Relaxed structures from a DFT study of one H2 molecule in amorphous MgSiO3

They can include metastable forms, forms that only their symmetry keeps from distorting, and reference structures, such as a clean host or a free molecule. Many lattices were held, and may come from another functional. Learned potentials proposed many of the starting structures, and made any amorphous part.

A cell of the film with one added H2 (2 H, 22 Mg, 66 O and 22 Si atoms), relaxed in r2SCAN+rVV10:
112
Lattice="10.9693 -0.3859 0.3161 -0.3975 10.651 0.1756 0.3223 0.1796 11.1944" pbc="T T T"
O 1.785 10.122 0.501
O 9.343 5.822 0.639
Mg 0.751 8.531 0.648
Mg 5.11 6.951 0.687
O 1.294 6.68 0.812
O 1.008 1.941 0.882
O 9.343 0.831 1.012
O 3.866 8.519 1.113
O 7.985 3.576 1.189
Si 1.641 3.455 1.328
O 6.74 8.531 1.401
Mg 4.472 2.021 1.543
O 6.347 1.476 1.777
O 10.212 8.683 2.007
Mg 8.586 9.667 1.964
Mg 1.766 0.318 2.139
O 3.05 3.356 2.113
Mg 10.473 5.357 2.299
O 0.583 4.123 2.363
O 4.702 6.437 2.611
O 3.577 0.686 2.758
Si 7.746 3.758 2.837
Mg 3.116 7.854 2.913
O 1.408 8.988 2.929
O 6.264 4.385 3.063
Si 6.892 0.966 3.192
Si -0.148 8.607 3.176
Mg 6.151 8.58 3.263
O 8.848 4.725 3.431
O 7.311 10.236 3.361
O 0.468 1.283 3.533
O 7.837 2.289 3.656
Mg 3.273 4.701 3.711
Si 5.709 5.807 3.734
O 10.385 6.702 3.699
O 4.383 9.083 3.87
Si 4.328 -0.044 3.985
Mg 0.694 3.146 4.077
O 2.317 6.386 4.096
O 6.883 6.886 4.057
O 5.697 0.836 4.284
O 9.884 9.212 4.388
Mg 8.709 6.394 4.635
Si 10.662 -0.032 4.9
O 2.462 3.383 4.929
O 4.801 5.351 4.989
H 6.704 4.038 5.343
Si 1.657 6.792 5.501
O 0.769 8.087 5.497
O 3.017 10.595 5.5
O 9.288 0.406 5.635
Mg 8.423 2.117 5.574
O 10.115 3.1 5.59
H 7.259 4.293 5.773
O 0.672 5.479 6.048
O 0.326 10.636 5.969
O 4.695 2.615 6.329
O 8.826 7.732 6.314
Si 2.235 0.196 6.364
Si 3.102 3.009 6.376
Si 10.279 4.27 6.644
O 8.948 5.239 6.631
O 2.656 6.817 6.817
O 2.271 1.706 6.91
Mg 4.48 5.658 6.942
Mg 8.369 9.535 6.899
O 7.216 2.135 7.053
Mg 0.066 8.822 7.1
O 3.035 4.238 7.403
Si 5.803 2.803 7.513
Si 8.853 6.661 7.52
O 1.829 9.75 7.747
Mg 1.601 5.345 7.872
O 4.971 7.383 7.982
O 6.772 9.49 7.979
O 5.719 4.313 8.117
O 10.53 3.698 8.172
Mg 3.147 8.183 8.258
O 10.224 6.753 8.363
O 7.502 6.875 8.373
O 9.688 9.57 8.42
Mg 7.27 0.752 8.644
Si 6.325 8.025 8.551
O 5.506 1.697 8.748
O 8.582 2.047 9.487
Si 9.635 3.238 9.491
O 1.699 6.404 9.469
O 2.989 1.775 9.574
Mg 1.837 10.669 9.605
O 3.458 9.359 9.788
O 8.852 4.604 9.904
O 0.272 0.68 9.952
Si 4.48 1.86 10.046
O 0.297 8.863 9.989
Si 10.078 9.536 9.969
Mg 5.46 4.824 10.078
Mg 10.759 6.558 10.235
O 6.277 8.202 10.2
O 7.272 0.088 10.516
O 10.754 2.885 10.622
O 4.071 6.138 10.756
O 5.05 3.113 10.906
Si 2.462 6.014 10.882
O 8.826 9.108 10.897
O 2.094 4.447 11.142
Si 7.191 9.239 11.085
O 4.792 0.66 11.168
O 6.868 5.705 11.268
Si 3.646 9.835 11.325
Si 10.985 1.479 11.409
Mg 7.91 1.719 11.443
Si 8.361 5.135 11.391

A cell of the film with one added H2 (2 H, 22 Mg, 66 O and 22 Si atoms), relaxed in r2SCAN+rVV10:
112
Lattice="10.9693 -0.3859 0.3161 -0.3975 10.651 0.1756 0.3223 0.1796 11.1944" pbc="T T T"
O 6.579 5.624 0.314
O 1.775 10.203 0.491
O 9.37 5.792 0.621
O 1.069 6.696 0.718
Mg 0.752 8.604 0.669
Mg 5.183 7.209 0.773
O 1.011 1.976 0.858
O 9.345 0.839 1.015
O 7.975 3.56 1.19
O 3.82 8.614 1.176
Si 1.671 3.466 1.312
O 6.717 8.619 1.377
Mg 4.463 1.869 1.532
O 6.36 1.425 1.757
O 10.155 8.633 1.987
Mg 8.569 9.679 1.977
Mg 1.746 0.319 2.146
O 3.109 3.356 2.061
Mg 10.472 5.352 2.286
O 0.638 4.137 2.368
O 4.864 6.627 2.65
O 3.55 0.642 2.77
Si 7.75 3.745 2.838
O 1.377 8.954 2.859
O 6.28 4.401 3.046
Mg 3.142 7.882 2.962
Si -0.175 8.567 3.142
Si 6.89 0.943 3.19
Mg 6.15 8.531 3.294
O 8.868 4.686 3.447
O 7.308 10.214 3.396
O 0.465 1.264 3.506
O 7.83 2.275 3.643
Mg 3.275 4.626 3.749
O 10.392 6.665 3.715
Si 5.761 5.821 3.75
O 4.396 9.086 3.928
Si 4.324 -0.045 4.015
Mg 0.679 3.129 4.073
O 2.34 6.349 4.056
O 6.946 6.863 4.159
O 5.678 0.856 4.257
O 9.879 9.181 4.357
Mg 8.755 6.339 4.708
Si 10.675 -0.073 4.87
O 2.428 3.337 4.937
O 4.782 5.313 4.913
Mg 8.498 2.086 5.516
Si 1.703 6.754 5.481
O 0.836 8.061 5.481
O 3 10.601 5.513
O 9.321 0.38 5.607
O 10.144 3.105 5.612
O 0.329 10.569 5.927
O 0.71 5.464 6.066
O 4.604 2.378 6.261
Si 2.208 0.165 6.37
Si 3.077 2.932 6.379
O 8.954 7.754 6.389
O 8.973 5.257 6.621
Si 10.3 4.282 6.664
O 2.724 6.764 6.773
O 2.163 1.68 6.916
O 7.2 1.914 6.864
Mg 4.579 5.625 6.859
Mg 8.386 9.549 6.911
Mg 0.022 8.781 7.044
Si 5.852 2.736 7.25
O 3.119 4.176 7.394
O 6 4.304 7.413
Si 8.881 6.651 7.573
O 1.814 9.716 7.742
Mg 1.712 5.33 7.867
O 4.974 7.428 7.946
O 6.79 9.499 7.978
O 10.523 3.742 8.204
Mg 3.124 8.135 8.256
O 10.242 6.716 8.443
O 7.512 6.896 8.379
O 9.716 9.59 8.411
Si 6.328 8.037 8.539
Mg 7.284 0.778 8.58
O 5.589 1.862 8.702
H 5.581 5 8.962
H 5.194 5.575 9.306
O 8.602 2.044 9.425
O 1.872 6.463 9.436
O 3.046 1.767 9.505
Si 9.597 3.275 9.492
Mg 1.83 10.677 9.575
O 3.404 9.305 9.811
O 0.269 0.733 9.934
O 8.719 4.583 9.918
Si 4.535 1.865 9.973
O 0.327 8.924 10.002
Si 10.095 9.571 9.958
O 6.28 8.236 10.197
Mg 10.871 6.608 10.31
O 7.295 0.131 10.457
O 10.704 2.939 10.652
Si 2.432 6.079 10.94
O 8.841 9.132 10.883
O 5.064 3.028 10.976
Mg 5.289 4.85 11.028
Si 7.215 9.293 11.045
O 4.83 0.633 11.076
O 2.121 4.485 11.132
O 4.009 6.272 11.171
Si 3.617 9.859 11.311
Si 10.97 1.515 11.401
Mg 7.918 1.736 11.415
Si 8.363 5.148 11.422

A cell of the film with one added H2 (2 H, 22 Mg, 66 O and 22 Si atoms), relaxed in r2SCAN+rVV10:
112
Lattice="10.9693 -0.3859 0.3161 -0.3975 10.651 0.1756 0.3223 0.1796 11.1944" pbc="T T T"
Mg 7.656 1.542 0.269
O 1.778 10.162 0.482
O 9.325 5.836 0.569
Mg 0.743 8.581 0.643
Mg 5.128 7.002 0.686
O 1.231 6.722 0.76
O 1.044 1.981 0.856
O 9.385 0.865 1.014
O 3.875 8.581 1.101
O 8.018 3.622 1.22
Si 1.636 3.514 1.308
O 6.741 8.574 1.385
Mg 4.412 2.062 1.495
O 6.317 1.561 1.742
O 10.204 8.721 1.988
Mg 8.587 9.713 1.99
Mg 1.739 0.357 2.116
O 3.034 3.433 2.116
O 0.544 4.155 2.323
Mg 10.447 5.396 2.26
O 4.746 6.525 2.628
O 3.547 0.734 2.721
Si 7.752 3.816 2.855
Mg 3.126 7.916 2.9
O 1.398 9.029 2.898
O 6.281 4.456 3.084
Si 6.845 1.041 3.167
Si -0.155 8.643 3.161
Mg 6.128 8.627 3.244
O 7.263 10.31 3.323
O 0.429 1.32 3.512
O 8.855 4.765 3.473
O 7.806 2.341 3.659
Mg 3.295 4.743 3.709
O 10.377 6.738 3.664
Si 5.733 5.872 3.761
O 4.369 9.15 3.862
Si 4.294 0.02 3.962
Mg 0.673 3.189 4.043
O 2.333 6.433 4.052
O 6.9 6.96 4.085
O 5.651 0.917 4.256
O 9.841 9.249 4.346
Mg 8.722 6.441 4.642
Si 10.618 0.001 4.874
O 2.43 3.451 4.903
O 4.825 5.398 5.005
O 3.366 0.007 5.289
Si 1.643 6.836 5.444
O 0.763 8.14 5.42
O 9.241 0.426 5.615
Mg 8.41 2.151 5.567
O 10.108 3.112 5.589
O 0.278 10.648 5.936
O 0.632 5.544 5.964
Si 2.185 0.233 6.334
O 4.624 2.657 6.325
O 8.876 7.762 6.326
Si 3.034 3.056 6.358
Si 10.264 4.314 6.607
O 8.904 5.25 6.615
O 2.178 1.755 6.844
O 2.621 6.859 6.774
Mg 4.438 5.704 6.935
Mg 8.361 9.558 6.904
O 7.168 2.284 7.001
Mg 0.025 8.833 7.034
O 2.968 4.283 7.389
Si 5.744 2.89 7.483
Si 8.842 6.671 7.519
O 1.799 9.768 7.7
Mg 1.535 5.403 7.832
O 4.946 7.421 7.98
O 6.749 9.534 7.964
O 10.596 3.792 8.145
O 5.645 4.39 8.104
Mg 3.107 8.193 8.243
O 10.22 6.741 8.361
O 7.487 6.921 8.351
O 9.684 9.578 8.4
Si 6.303 8.067 8.539
Mg 7.255 0.813 8.615
O 5.486 1.787 8.738
O 8.78 1.934 9.302
O 2.913 1.715 9.434
Si 9.706 3.215 9.424
O 1.734 6.47 9.423
Mg 1.792 10.608 9.574
O 3.434 9.363 9.775
O 0.27 0.703 9.935
O 8.821 4.51 9.881
Si 10.068 9.571 9.948
Si 4.365 1.892 9.976
O 0.304 8.911 9.971
Mg 5.366 4.878 10.064
H 7.199 3.052 10.163
Mg 10.794 6.611 10.233
O 6.275 8.249 10.19
O 7.282 0.144 10.503
O 10.788 2.912 10.602
H 6.606 3.016 10.633
O 4.055 6.212 10.787
O 4.738 3.196 10.864
Si 2.448 6.069 10.859
O 8.822 9.14 10.876
O 4.763 0.716 11.102
O 2.076 4.506 11.119
Si 7.193 9.288 11.069
O 6.852 5.688 11.226
Si 8.353 5.122 11.347
Si 3.637 9.877 11.298
Si 11.019 1.506 11.386

A cell of the film (22 Mg, 66 O and 22 Si atoms), relaxed in r2SCAN+rVV10:
110
Lattice="10.9693 -0.3859 0.3161 -0.3975 10.651 0.1756 0.3223 0.1796 11.1944" pbc="T T T"
O 1.791 10.117 0.498
Mg 0.755 8.522 0.64
O 9.342 5.826 0.653
Mg 5.112 6.946 0.699
O 1.303 6.673 0.824
O 1.012 1.935 0.876
O 9.344 0.832 1.004
O 3.87 8.512 1.115
O 7.987 3.579 1.207
Si 1.647 3.448 1.327
O 6.735 8.536 1.397
Mg 4.475 2.011 1.538
O 6.352 1.473 1.78
O 10.226 8.696 2.005
Mg 8.591 9.668 1.959
Mg 1.768 0.31 2.135
O 3.056 3.348 2.112
Mg 10.484 5.353 2.303
O 0.585 4.113 2.358
O 4.705 6.407 2.632
O 3.582 0.676 2.752
Si 7.756 3.752 2.858
Mg 3.119 7.845 2.918
O 1.416 8.984 2.933
O 6.281 4.372 3.111
Si 6.894 0.962 3.197
Si -0.142 8.608 3.175
Mg 6.16 8.581 3.266
O 7.319 10.235 3.361
O 0.472 1.28 3.535
O 8.862 4.712 3.457
O 7.842 2.28 3.667
Mg 3.302 4.705 3.713
O 10.387 6.704 3.691
Si 5.728 5.8 3.762
O 4.388 9.074 3.87
Si 4.33 -0.052 3.983
Mg 0.711 3.144 4.074
O 2.328 6.38 4.106
O 6.898 6.891 4.051
O 5.698 0.827 4.285
O 9.885 9.21 4.387
Mg 8.717 6.389 4.638
Si 10.665 -0.037 4.9
O 2.472 3.393 4.924
O 4.838 5.352 5.027
Si 1.654 6.79 5.503
O 0.771 8.089 5.49
O 3.016 10.59 5.497
O 9.291 0.397 5.64
Mg 8.453 2.114 5.564
O 10.136 3.09 5.588
O 0.655 5.488 6.043
O 0.325 10.629 5.971
O 4.688 2.627 6.33
O 8.827 7.721 6.304
Si 2.234 0.195 6.361
Si 3.097 3.016 6.376
Si 10.264 4.272 6.634
O 8.913 5.219 6.606
O 2.643 6.818 6.827
O 2.264 1.709 6.897
Mg 8.376 9.519 6.895
O 7.23 2.241 7.009
Mg 4.474 5.667 6.958
Mg 0.066 8.81 7.1
O 3.019 4.241 7.406
Si 5.806 2.848 7.496
Si 8.838 6.643 7.505
O 1.83 9.752 7.747
Mg 1.583 5.345 7.874
O 4.966 7.403 7.973
O 6.775 9.501 7.972
O 5.7 4.346 8.12
O 10.518 3.71 8.167
Mg 3.146 8.194 8.248
O 10.211 6.729 8.35
O 7.495 6.88 8.364
O 9.688 9.559 8.42
Si 6.323 8.036 8.544
Mg 7.282 0.769 8.628
O 5.536 1.721 8.728
O 8.579 2.056 9.477
Si 9.634 3.244 9.488
O 1.682 6.393 9.478
O 3.015 1.769 9.554
Mg 1.846 10.67 9.604
O 3.459 9.351 9.787
O 0.279 0.673 9.949
O 8.856 4.607 9.921
Si 4.504 1.856 10.03
O 0.293 8.848 9.985
Si 10.08 9.528 9.969
Mg 5.458 4.827 10.086
Mg 10.741 6.546 10.227
O 6.28 8.205 10.195
O 7.281 0.092 10.502
O 10.758 2.879 10.611
O 4.069 6.139 10.758
O 5.069 3.105 10.902
Si 2.46 6.009 10.884
O 8.829 9.109 10.902
O 2.101 4.439 11.142
Si 7.191 9.242 11.08
O 4.805 0.651 11.153
O 6.867 5.704 11.282
Si 3.652 9.828 11.322
Si 10.988 1.476 11.403
Mg 7.909 1.719 11.44
Si 8.361 5.136 11.408

A cell of the film (22 Mg, 66 O and 22 Si atoms), relaxed in r2SCAN+rVV10:
110
Lattice="10.7561 0.1257 0.0137 0.1298 10.3832 -0.0015 0.0149 -0.0078 11.4835" pbc="T T T"
Si 7.693 3.864 0.17
O 7.128 5.346 0.188
O 10.606 6.727 0.249
O 2.835 7.74 0.218
Si 9.701 8.078 0.242
O 1.273 2.482 0.354
O 3.741 3.597 0.49
O 8.175 7.878 0.628
Mg 4.268 9.131 0.555
Mg 5.087 5.126 0.719
O 8.409 0.271 0.868
Mg 10.338 4.874 0.873
O 6.453 3.098 1.045
O 8.989 3.46 0.986
O 4.51 0.696 1.095
Si 2.256 3.497 1.154
O 1.51 4.938 1.291
Mg 6.986 9.343 1.307
O 10.534 8.946 1.387
Mg 1.602 6.903 1.632
O 5.492 8.012 1.746
Si 9.706 10.266 1.912
O 10.575 1.017 2.417
O 4.298 5.715 2.488
Si 4.85 0.933 2.647
Mg 9.607 2.682 2.703
O 2.276 3.002 2.722
Si 6.69 3.119 2.693
O 9.8 4.807 2.948
Si 4.773 7.23 2.959
O 6.247 10.426 3.033
O 5.18 2.556 3.078
O 7.033 4.706 3.109
O 3.445 8.239 3.249
O 7.826 2.224 3.322
O 8.857 9.68 3.29
O 3.492 0.57 3.466
Mg 1.436 1.29 3.524
Mg 3.811 4.065 3.626
Si 8.473 5.408 3.613
O 1.234 6.488 3.558
O 8.447 7.031 3.631
Mg 0.938 4.429 3.9
O 5.611 7.083 4.324
Si 3.297 9.513 4.284
Mg 7.404 0.598 4.429
O 10.727 2.733 4.409
Si 8.865 8.436 4.369
O 1.769 9.92 4.574
Si 0.79 7.012 5.003
O 10.365 8.292 4.958
O 2.421 4.075 5.092
O 8.321 4.971 5.214
Mg 6.19 5.494 5.313
O 4.891 4.152 5.359
O 7.866 8.962 5.541
O 4.368 9.445 5.472
O 10.78 5.768 5.601
Mg 5.926 8.346 5.814
O 8.699 1.649 5.853
Si 10.217 2.291 5.895
O 6.324 0.998 6.071
O 1.814 7.568 6.102
Si 3.545 3.856 6.243
Mg 0.996 9.557 6.342
Si 9.527 5.082 6.363
O 0.501 1.159 6.528
Mg 4.529 0.525 6.803
O 10.037 3.633 6.825
O 6.498 6.726 6.761
O 3.542 2.329 6.857
Si 7.489 1.567 7.034
O 3.292 4.89 7.479
O 7.038 3.031 7.61
O 8.922 5.932 7.559
O 2.812 10.181 7.626
Mg 1.912 1.641 7.718
Mg 2.361 6.597 7.726
Mg 8.338 9.192 7.735
O 10.316 9.272 7.692
Si 7.419 6.427 8.034
O 5.672 9.716 8.144
O 8.049 0.669 8.23
O 0.695 7.093 8.736
O 6.756 5.244 8.901
O 7.65 7.711 8.947
Si 6.577 3.647 9.037
O 3.415 7.867 9.034
Si 0.173 8.593 9.051
Si 2.931 9.466 9.063
Mg 3.308 3.978 9.249
O 1.799 2.706 9.293
O 5.11 3.331 9.605
O 1.432 9.461 9.649
Si 5.668 10.039 9.72
O 2.543 5.631 9.975
O 10.25 1.588 10.096
Mg 0.616 5.772 10.07
O 3.968 10.236 10.072
O 7.697 3.169 10.172
O 6.282 0.976 10.255
Mg 8.398 1.095 10.255
Si 0.523 2.622 10.35
O 9.825 8.787 10.26
Si 3.445 6.887 10.434
O 10.613 4.242 10.454
O 4.92 6.39 10.75
Mg 6.813 7.147 10.809
O 5.968 8.952 10.892
Mg 4.974 2.106 11.246

A cell of the film with one added H2 (2 H, 22 Mg, 66 O and 22 Si atoms), relaxed in r2SCAN+rVV10:
112
Lattice="10.7561 0.1257 0.0137 0.1298 10.3832 -0.0015 0.0149 -0.0078 11.4835" pbc="T T T"
Si 7.699 3.871 0.173
O 7.141 5.355 0.19
O 2.839 7.706 0.217
Si 9.692 8.082 0.246
O 1.286 2.48 0.344
O 10.599 6.733 0.26
O 3.751 3.594 0.498
O 8.163 7.892 0.626
Mg 4.227 9.152 0.559
Mg 5.094 5.127 0.723
H 2.16 0.199 0.872
O 8.387 0.282 0.876
Mg 10.334 4.881 0.88
H 1.949 9.916 0.924
O 8.993 3.462 0.991
O 4.576 0.704 1.096
O 6.455 3.113 1.051
Si 2.26 3.498 1.149
O 1.513 4.936 1.273
Mg 6.957 9.356 1.293
O 10.515 8.962 1.388
Mg 1.636 6.88 1.649
O 5.471 8.025 1.743
Si 9.684 10.277 1.919
O 10.557 1.027 2.418
O 4.29 5.719 2.487
Si 4.868 0.933 2.657
Mg 9.603 2.692 2.711
O 2.268 3.003 2.718
Si 6.69 3.128 2.698
O 9.801 4.811 2.954
Si 4.765 7.235 2.958
O 5.184 2.559 3.085
O 7.032 4.715 3.113
O 6.251 10.418 3.064
O 7.824 2.231 3.329
O 3.429 8.234 3.252
O 8.857 9.688 3.305
O 3.493 0.567 3.448
Mg 1.429 1.286 3.514
Mg 3.808 4.062 3.624
Si 8.473 5.414 3.617
O 1.24 6.473 3.566
O 8.446 7.036 3.632
Mg 0.933 4.421 3.917
O 5.608 7.088 4.32
Si 3.295 9.517 4.277
Mg 7.412 0.603 4.439
O 10.725 2.733 4.415
Si 8.868 8.438 4.374
O 1.769 9.927 4.572
Si 0.793 7.007 5.008
O 10.371 8.287 4.954
O 2.424 4.059 5.093
O 8.321 4.975 5.216
Mg 6.187 5.499 5.309
O 4.894 4.15 5.354
O 4.365 9.449 5.466
O 10.783 5.763 5.607
O 7.873 8.956 5.553
Mg 5.926 8.35 5.811
O 8.699 1.647 5.857
Si 10.215 2.29 5.901
O 6.325 0.995 6.077
O 1.816 7.565 6.107
Si 3.551 3.85 6.241
Mg 1.002 9.556 6.344
Si 9.525 5.082 6.368
O 0.499 1.158 6.532
Mg 4.529 0.522 6.803
O 10.032 3.633 6.83
O 6.491 6.727 6.761
O 3.548 2.327 6.864
Si 7.49 1.563 7.04
O 3.299 4.888 7.472
O 7.044 3.028 7.614
O 8.92 5.94 7.557
O 2.806 10.175 7.623
Mg 1.914 1.638 7.716
Mg 2.359 6.588 7.733
Mg 8.345 9.187 7.731
O 10.321 9.265 7.692
Si 7.416 6.43 8.032
O 5.659 9.715 8.144
O 8.053 0.662 8.233
O 0.692 7.085 8.744
O 6.761 5.243 8.899
O 7.644 7.714 8.945
Si 6.581 3.647 9.039
O 3.419 7.865 9.035
Si 0.172 8.586 9.053
Si 2.931 9.462 9.061
Mg 3.313 3.968 9.236
O 1.794 2.708 9.285
O 5.114 3.331 9.605
O 1.432 9.452 9.651
Si 5.659 10.038 9.719
O 2.551 5.622 9.957
O 10.249 1.589 10.101
Mg 0.627 5.774 10.091
O 3.958 10.245 10.071
O 6.285 0.971 10.247
O 7.697 3.169 10.179
Mg 8.397 1.092 10.256
Si 0.521 2.626 10.346
O 9.822 8.787 10.262
Si 3.456 6.873 10.427
O 10.613 4.245 10.46
O 4.93 6.373 10.74
Mg 6.81 7.152 10.806
O 5.945 8.948 10.89
Mg 5 2.115 11.25

A cell of the film with one added H2 (2 H, 22 Mg, 66 O and 22 Si atoms), relaxed in r2SCAN+rVV10:
112
Lattice="10.7561 0.1257 0.0137 0.1298 10.3832 -0.0015 0.0149 -0.0078 11.4835" pbc="T T T"
Si 7.683 3.872 0.167
O 7.114 5.351 0.183
O 10.591 6.717 0.24
O 2.821 7.753 0.241
Si 9.692 8.072 0.236
O 1.253 2.49 0.38
O 3.724 3.603 0.454
O 8.168 7.874 0.628
Mg 4.269 9.137 0.551
Mg 5.08 5.123 0.72
O 8.412 0.268 0.853
Mg 10.344 4.863 0.87
O 6.443 3.107 1.047
O 8.978 3.467 0.986
O 4.519 0.708 1.082
Si 2.255 3.502 1.161
O 1.507 4.94 1.321
Mg 6.988 9.343 1.308
O 10.534 8.934 1.381
Mg 1.571 6.919 1.631
O 5.487 8.017 1.742
Si 9.707 10.26 1.898
O 10.577 1.006 2.408
O 4.311 5.707 2.493
Si 4.851 0.941 2.636
Mg 9.612 2.673 2.694
O 2.305 3 2.723
Si 6.695 3.118 2.694
O 9.808 4.799 2.949
Si 4.78 7.226 2.957
O 6.245 10.432 3.025
O 5.184 2.561 3.087
O 7.042 4.699 3.128
O 7.83 2.214 3.313
O 3.45 8.227 3.263
O 8.849 9.67 3.263
O 3.482 0.565 3.432
Mg 1.443 1.286 3.511
Mg 3.822 4.072 3.647
Si 8.487 5.398 3.626
O 1.22 6.505 3.558
O 8.45 7.02 3.643
Mg 0.946 4.438 3.886
O 5.632 7.078 4.314
Si 3.305 9.52 4.271
Mg 7.4 0.593 4.431
O 10.742 2.721 4.396
Si 8.855 8.441 4.356
O 1.778 9.917 4.571
Si 0.77 7.02 5.003
O 10.35 8.304 4.957
O 2.419 4.088 5.092
O 8.344 4.951 5.226
Mg 6.218 5.489 5.306
O 4.88 4.186 5.402
O 4.396 9.474 5.442
O 7.855 9 5.512
O 10.778 5.77 5.598
O 8.709 1.655 5.845
Mg 5.943 8.345 5.795
Si 10.235 2.278 5.883
O 6.329 1.02 6.073
O 1.778 7.577 6.115
Si 3.523 3.85 6.261
Mg 0.983 9.55 6.334
Si 9.55 5.059 6.375
H 3.957 7.347 6.417
O 0.51 1.142 6.522
O 6.64 6.739 6.715
Mg 4.538 0.525 6.798
O 3.532 2.308 6.829
O 10.081 3.615 6.82
H 4.408 6.978 6.892
Si 7.501 1.584 7.029
O 3.221 4.839 7.521
O 7.059 3.052 7.603
O 8.973 5.867 7.615
O 2.825 10.166 7.618
Mg 1.916 1.629 7.719
Mg 2.339 6.585 7.738
Mg 8.309 9.205 7.738
O 10.292 9.276 7.688
Si 7.476 6.415 8.037
O 5.696 9.7 8.137
O 8.053 0.686 8.229
O 0.685 7.108 8.736
O 6.73 5.261 8.881
Si 6.573 3.659 9.026
O 7.68 7.698 8.957
Si 0.158 8.607 9.047
O 3.389 7.868 9.067
Si 2.921 9.467 9.064
O 1.806 2.667 9.317
Mg 3.287 3.974 9.309
O 5.108 3.331 9.589
O 1.417 9.485 9.636
Si 5.669 10.035 9.712
O 2.511 5.637 10.004
Mg 0.58 5.772 10.05
O 10.242 1.579 10.114
O 3.97 10.239 10.061
O 6.281 0.976 10.244
O 7.688 3.184 10.168
Mg 8.391 1.096 10.256
O 9.819 8.793 10.263
Si 0.521 2.607 10.362
O 10.617 4.231 10.45
Si 3.419 6.89 10.459
O 4.897 6.392 10.76
Mg 6.8 7.146 10.805
O 5.968 8.952 10.887
Mg 4.977 2.109 11.232

A cell of the film with one added H2 (2 H, 22 Mg, 66 O and 22 Si atoms), relaxed in r2SCAN+rVV10:
112
Lattice="10.7561 0.1257 0.0137 0.1298 10.3832 -0.0015 0.0149 -0.0078 11.4835" pbc="T T T"
Si 7.669 3.836 0.144
O 7.05 5.308 0.126
O 10.554 6.731 0.193
O 2.81 7.752 0.195
Si 9.682 8.104 0.175
O 1.241 2.509 0.36
O 3.729 3.581 0.448
O 8.138 7.94 0.503
Mg 4.253 9.123 0.536
Mg 5.042 5.115 0.681
O 8.405 0.275 0.876
Mg 10.358 4.868 0.856
O 6.455 3.063 1.035
O 8.966 3.506 0.992
O 4.53 0.677 1.077
Si 2.25 3.52 1.133
O 1.533 4.976 1.23
Mg 6.959 9.369 1.246
O 10.506 8.924 1.364
H 8.1 5.869 1.506
Mg 1.594 6.925 1.624
O 5.499 8 1.706
H 8.65 6.283 1.817
Si 9.702 10.253 1.913
O 10.591 0.996 2.392
O 4.307 5.705 2.464
Si 4.865 0.923 2.631
Mg 9.634 2.668 2.694
O 2.275 3.035 2.704
Si 6.708 3.095 2.684
Si 4.785 7.223 2.927
O 9.882 4.734 3.003
O 6.256 10.41 3.019
O 5.192 2.542 3.068
O 7.051 4.672 3.13
O 3.457 8.236 3.214
O 7.848 2.193 3.296
O 8.882 9.664 3.306
O 3.497 0.568 3.438
Mg 1.451 1.283 3.501
O 1.235 6.489 3.547
Mg 3.826 4.063 3.621
Si 8.526 5.385 3.581
O 8.499 7.009 3.765
Mg 0.953 4.405 3.93
O 5.631 7.078 4.285
Si 3.313 9.507 4.257
Mg 7.416 0.586 4.416
O 10.77 2.676 4.407
Si 8.904 8.446 4.417
O 1.788 9.913 4.551
Si 0.815 7.008 5.003
O 10.412 8.316 4.986
O 2.448 4.067 5.094
O 8.359 4.916 5.19
Mg 6.242 5.473 5.247
O 4.915 4.155 5.346
O 4.394 9.44 5.435
O 10.808 5.768 5.609
O 7.887 8.985 5.566
O 8.717 1.645 5.842
Mg 5.941 8.326 5.785
Si 10.243 2.266 5.893
O 6.334 1.014 6.045
O 1.858 7.558 6.088
Si 3.578 3.856 6.24
Si 9.549 5.058 6.342
Mg 1.015 9.551 6.315
O 0.518 1.138 6.543
O 6.527 6.7 6.71
Mg 4.543 0.523 6.769
O 10.081 3.618 6.812
O 3.569 2.329 6.852
Si 7.498 1.575 7.011
O 3.318 4.886 7.476
O 8.939 5.901 7.543
O 7.052 3.041 7.586
O 2.83 10.18 7.582
Mg 1.935 1.644 7.708
Mg 2.372 6.588 7.719
Mg 8.341 9.2 7.71
O 10.319 9.286 7.653
Si 7.438 6.413 7.992
O 5.675 9.721 8.113
O 8.047 0.675 8.213
O 0.695 7.116 8.711
O 6.76 5.251 8.882
O 7.654 7.706 8.899
Si 6.583 3.65 9.012
O 3.414 7.884 9.017
Si 0.181 8.62 9.011
Si 2.938 9.483 9.026
O 1.809 2.699 9.295
Mg 3.313 3.983 9.251
O 5.121 3.325 9.588
O 1.438 9.491 9.607
Si 5.658 10.043 9.687
O 2.515 5.646 9.931
Mg 0.583 5.776 10.025
O 3.963 10.278 10.03
O 10.25 1.585 10.092
O 7.702 3.156 10.146
O 6.295 0.956 10.249
Mg 8.404 1.079 10.225
O 9.831 8.84 10.215
Si 0.519 2.624 10.336
O 10.602 4.24 10.427
Si 3.414 6.898 10.408
O 4.882 6.38 10.719
Mg 6.769 7.141 10.729
O 5.917 8.934 10.844
Mg 4.969 2.086 11.219
